Relaxed crystal structures

YInN2 (P-3m1), relaxed in r2SCAN:
{"group": "P-3m1", "cell": {"a": 3.335, "c": 5.773}, "sites": [["Y", "1a", 0, 0, 0], ["In", "1b", 0, 0, 0.5], ["N", "2d", "1/3", "2/3", 0.2531]]}

YInN2 (P3m1), relaxed in r2SCAN:
{"group": "P3m1", "cell": {"a": 3.498, "c": 114.326}, "sites": [["N", "1a", 0, 0, 0], ["Y", "1b", "1/3", "2/3", 0.0138], ["N", "1c", "2/3", "1/3", 0.0246], ["Y", "1a", 0, 0, 0.0383], ["N", "1b", "1/3", "2/3", 0.0495], ["Y", "1c", "2/3", "1/3", 0.0627], ["N", "1a", 0, 0, 0.0742], ["Y", "1b", "1/3", "2/3", 0.0872], ["N", "1c", "2/3", "1/3", 0.0989], ["Y", "1a", 0, 0, 0.1118], ["N", "1b", "1/3", "2/3", 0.1235], ["Y", "1c", "2/3", "1/3", 0.1364], ["N", "1a", 0, 0, 0.1481], ["Y", "1b", "1/3", "2/3", 0.161], ["N", "1c", "2/3", "1/3", 0.1727], ["Y", "1a", 0, 0, 0.1856], ["N", "1b", "1/3", "2/3", 0.1973], ["Y", "1c", "2/3", "1/3", 0.2102], ["N", "1a", 0, 0, 0.2219], ["Y", "1b", "1/3", "2/3", 0.2348], ["N", "1c", "2/3", "1/3", 0.2465], ["Y", "1a", 0, 0, 0.2594], ["N", "1b", "1/3", "2/3", 0.2711], ["Y", "1c", "2/3", "1/3", 0.284], ["N", "1a", 0, 0, 0.2957], ["Y", "1b", "1/3", "2/3", 0.3086], ["N", "1c", "2/3", "1/3", 0.3203], ["Y", "1a", 0, 0, 0.3332], ["N", "1b", "1/3", "2/3", 0.3449], ["Y", "1c", "2/3", "1/3", 0.3578], ["N", "1a", 0, 0, 0.3695], ["Y", "1b", "1/3", "2/3", 0.3824], ["N", "1c", "2/3", "1/3", 0.3941], ["Y", "1a", 0, 0, 0.407], ["N", "1b", "1/3", "2/3", 0.4187], ["Y", "1c", "2/3", "1/3", 0.4316], ["N", "1a", 0, 0, 0.4432], ["Y", "1b", "1/3", "2/3", 0.4563], ["N", "1c", "2/3", "1/3", 0.4674], ["Y", "1a", 0, 0, 0.4814], ["N", "1b", "1/3", "2/3", 0.4905], ["In", "1b", "1/3", "2/3", 0.509], ["N", "1c", "2/3", "1/3", 0.5159], ["In", "1c", "2/3", "1/3", 0.5346], ["N", "1b", "1/3", "2/3", 0.5412], ["In", "1b", "1/3", "2/3", 0.56], ["N", "1c", "2/3", "1/3", 0.5665], ["In", "1c", "2/3", "1/3", 0.5854], ["N", "1b", "1/3", "2/3", 0.5918], ["In", "1b", "1/3", "2/3", 0.6107], ["N", "1c", "2/3", "1/3", 0.6172], ["In", "1c", "2/3", "1/3", 0.636], ["N", "1b", "1/3", "2/3", 0.6425], ["In", "1b", "1/3", "2/3", 0.6613], ["N", "1c", "2/3", "1/3", 0.6678], ["In", "1c", "2/3", "1/3", 0.6867], ["N", "1b", "1/3", "2/3", 0.6931], ["In", "1b", "1/3", "2/3", 0.712], ["N", "1c", "2/3", "1/3", 0.7185], ["In", "1c", "2/3", "1/3", 0.7373], ["N", "1b", "1/3", "2/3", 0.7438], ["In", "1b", "1/3", "2/3", 0.7626], ["N", "1c", "2/3", "1/3", 0.7691], ["In", "1c", "2/3", "1/3", 0.788], ["N", "1b", "1/3", "2/3", 0.7945], ["In", "1b", "1/3", "2/3", 0.8133], ["N", "1c", "2/3", "1/3", 0.8198], ["In", "1c", "2/3", "1/3", 0.8386], ["N", "1b", "1/3", "2/3", 0.8452], ["In", "1b", "1/3", "2/3", 0.864], ["N", "1c", "2/3", "1/3", 0.8705], ["In", "1c", "2/3", "1/3", 0.8893], ["N", "1b", "1/3", "2/3", 0.8959], ["In", "1b", "1/3", "2/3", 0.9147], ["N", "1c", "2/3", "1/3", 0.9213], ["In", "1c", "2/3", "1/3", 0.94], ["N", "1b", "1/3", "2/3", 0.9467], ["In", "1b", "1/3", "2/3", 0.9654], ["N", "1c", "2/3", "1/3", 0.9723], ["In", "1c", "2/3", "1/3", 0.9908]]}

YInN2 (Pmn21), relaxed in r2SCAN:
{"group": "Pmn2_1", "cell": {"a": 3.491, "b": 70.279, "c": 4.948}, "sites": [["Y", "2a", 0, 0.9877, 0.5163], ["N", "2a", 0, 0.9877, 0.0165], ["Y", "2a", 0, 0.0368, 0.5162], ["N", "2a", 0, 0.0367, 0.0165], ["Y", "2a", 0, 0.9387, 0.5162], ["N", "2a", 0, 0.9387, 0.0165], ["Y", "2a", 0, 0.0858, 0.5162], ["N", "2a", 0, 0.0857, 0.0165], ["Y", "2a", 0, 0.8896, 0.516], ["N", "2a", 0, 0.8896, 0.0165], ["Y", "2a", 0, 0.1348, 0.5158], ["N", "2a", 0, 0.1347, 0.0166], ["Y", "2a", 0, 0.8405, 0.5153], ["N", "2a", 0, 0.8404, 0.0169], ["Y", "2a", 0, 0.1837, 0.5136], ["N", "2a", 0, 0.1835, 0.0184], ["Y", "2a", 0, 0.7911, 0.511], ["N", "2a", 0, 0.7911, 0.02], ["Y", "2a", 0, 0.2323, 0.5], ["N", "2a", 0, 0.2305, 0.0452], ["In", "2a", 0, 0.2598, 0.9362], ["N", "2a", 0, 0.7429, 0.1474], ["In", "2a", 0, 0.7163, 0.9322], ["N", "2a", 0, 0.2847, 0.1744], ["In", "2a", 0, 0.3099, 0.9248], ["N", "2a", 0, 0.6905, 0.1707], ["In", "2a", 0, 0.665, 0.9258], ["N", "2a", 0, 0.3351, 0.1717], ["In", "2a", 0, 0.3605, 0.9258], ["N", "2a", 0, 0.6396, 0.1714], ["In", "2a", 0, 0.6142, 0.9263], ["N", "2a", 0, 0.3858, 0.1719], ["In", "2a", 0, 0.4112, 0.9264], ["N", "2a", 0, 0.5888, 0.172], ["In", "2a", 0, 0.5634, 0.9266], ["N", "2a", 0, 0.4366, 0.1722], ["In", "2a", 0, 0.4619, 0.9267], ["N", "2a", 0, 0.5381, 0.1723], ["In", "2a", 0, 0.5127, 0.9268], ["N", "2a", 0, 0.4873, 0.1724]]}

YInN2 (Pnma), relaxed in r2SCAN:
{"group": "Pnma", "cell": {"a": 11.406, "b": 3.37, "c": 5.75}, "sites": [["Y", "4c", 0.8709, 0.25, -0.0886], ["In", "4c", 0.1141, 0.25, 0.5842], ["N", "4c", 0.2573, 0.25, 0.9435], ["N", "4c", -0.0013, 0.25, 0.2505]]}

YInN2 (Fd-3m), relaxed in r2SCAN:
{"group": "Fd-3m", "origin": 2, "cell": {"a": 9.549}, "sites": [["Y", "16d", 0.5, 0.5, 0.5], ["In", "16c", 0, 0, 0], ["N", "32e", 0.2489, 0.2489, 0.2489]]}

YInN2 (Cmcm), relaxed in r2SCAN:
{"group": "Cmcm", "cell": {"a": 3.554, "b": 13.624, "c": 4.868}, "sites": [["Y", "4c", 0, 0.1783, 0.25], ["In", "4c", 0, 0.4196, 0.25], ["N", "4c", 0, 0.5745, 0.25], ["N", "4c", 0, 0.8137, 0.25]]}

YInN2 (R3m), relaxed in r2SCAN:
{"group": "R3m", "cell": {"a": 3.506, "c": 103.253}, "sites": [["Y", "3a", 0, 0, 0], ["Y", "3a", 0, 0, 0.082], ["Y", "3a", 0, 0, 0.306], ["Y", "3a", 0, 0, 0.3879], ["Y", "3a", 0, 0, 0.6118], ["Y", "3a", 0, 0, 0.694], ["In", "3a", 0, 0, 0.1358], ["In", "3a", 0, 0, 0.1921], ["In", "3a", 0, 0, 0.2485], ["In", "3a", 0, 0, 0.7743], ["In", "3a", 0, 0, 0.8306], ["In", "3a", 0, 0, 0.8869], ["N", "3a", 0, 0, 0.0433], ["N", "3a", 0, 0, 0.1563], ["N", "3a", 0, 0, 0.2126], ["N", "3a", 0, 0, 0.2689], ["N", "3a", 0, 0, 0.3494], ["N", "3a", 0, 0, 0.4309], ["N", "3a", 0, 0, 0.6554], ["N", "3a", 0, 0, 0.7374], ["N", "3a", 0, 0, 0.7947], ["N", "3a", 0, 0, 0.8512], ["N", "3a", 0, 0, 0.9074], ["N", "3a", 0, 0, 0.9615]]}
